Relaxed structures: Al0.375Ga0.625As0.75P0.25/In0.25Ga0.75As on GaAs(001)

Each layer is strained to the substrate's lattice, and an alloy is one quasirandom cell.

A superlattice of the two layers (Al11As43Ga30In7P5), relaxed in r2SCAN:
96
Lattice="7.9917 0 0 0 7.9917 0 0 0 34.2619" pbc="T T T"
Al 0.01 0.005 0.719
Al 3.979 0.006 0.723
Ga 4.032 3.99 0.733
Ga 7.951 3.991 0.693
P 1.997 0.004 2.053
As 5.99 0.001 2.118
As 1.989 3.995 2.073
As 5.999 3.995 2.17
Ga 1.998 1.954 3.443
Al 1.999 6.043 3.437
Al 5.99 1.977 3.534
Al 5.99 6.015 3.537
As 0.024 1.979 4.883
As 3.969 1.98 4.904
As 0.028 6.013 4.878
As 3.966 6.012 4.901
Ga 0.053 0.001 6.309
Ga 3.94 0.001 6.345
Ga 0.016 3.996 6.259
Ga 3.98 3.995 6.295
P 1.976 0.001 7.686
As 1.979 3.997 7.689
As 6.013 3.999 7.68
As 6.013 7.99 7.678
Ga 1.946 1.953 9.04
Ga 1.946 6.041 9.04
Ga 6.047 1.989 9.083
Al 6.048 6.004 9.092
P 0.021 1.982 10.432
As 3.978 1.969 10.41
P 0.022 6.014 10.434
As 3.978 6.027 10.409
Ga 0.027 3.995 11.725
Ga 3.975 3.996 11.75
Al 0.052 0.003 11.786
Al 3.943 0.002 11.857
As 5.99 3.999 13.112
P 1.982 0.005 13.207
As 2.007 4.004 13.173
As 6.01 7.991 13.166
Al 5.986 2.018 14.53
Al 5.987 5.976 14.54
Ga 2.008 1.979 14.56
Al 2.009 6.029 14.564
As 7.971 2.082 15.912
As 7.976 5.906 15.915
As 4.02 1.994 15.981
As 4.019 6 15.986
Ga 4.046 0.004 17.418
In 7.943 0.001 17.431
Ga 4.02 3.994 17.405
Ga 7.958 3.992 17.408
As 1.992 3.994 18.74
As 2.098 0 18.824
As 5.988 3.985 18.901
As 5.899 0.009 19.009
In 2.01 2.02 20.396
Ga 5.973 2.02 20.403
In 2.01 5.97 20.393
Ga 5.973 5.971 20.363
As 4.083 2.009 21.935
As 7.898 1.998 21.908
As 4.105 5.978 21.899
As 7.878 5.99 21.873
Ga 4.045 4.01 23.309
Ga 7.937 4.01 23.303
Ga 4.047 7.973 23.307
Ga 7.939 7.974 23.302
As 2.006 4.078 24.631
As 1.998 7.901 24.651
As 5.994 0 24.785
As 5.98 3.994 24.766
In 2.021 2.007 26.18
Ga 5.979 2.01 26.178
Ga 2.021 5.975 26.156
Ga 5.985 5.98 26.17
As 7.986 5.908 27.538
As 7.886 2.085 27.637
As 4.019 5.993 27.621
As 4.11 1.992 27.718
Ga 4.053 4.015 29.083
Ga 7.927 4.022 29.078
Ga 4.061 7.966 29.092
In 7.936 7.964 29.099
As 1.992 4 30.369
As 2.101 7.988 30.481
As 5.99 4.022 30.613
As 5.902 7.971 30.698
In 2.013 2.035 32.035
In 2.015 5.958 32.044
Ga 5.973 2.014 32.062
Ga 5.973 5.981 32.104
As 4.077 2.011 33.588
As 7.906 1.992 33.552
As 4.069 5.981 33.609
As 7.915 6 33.571
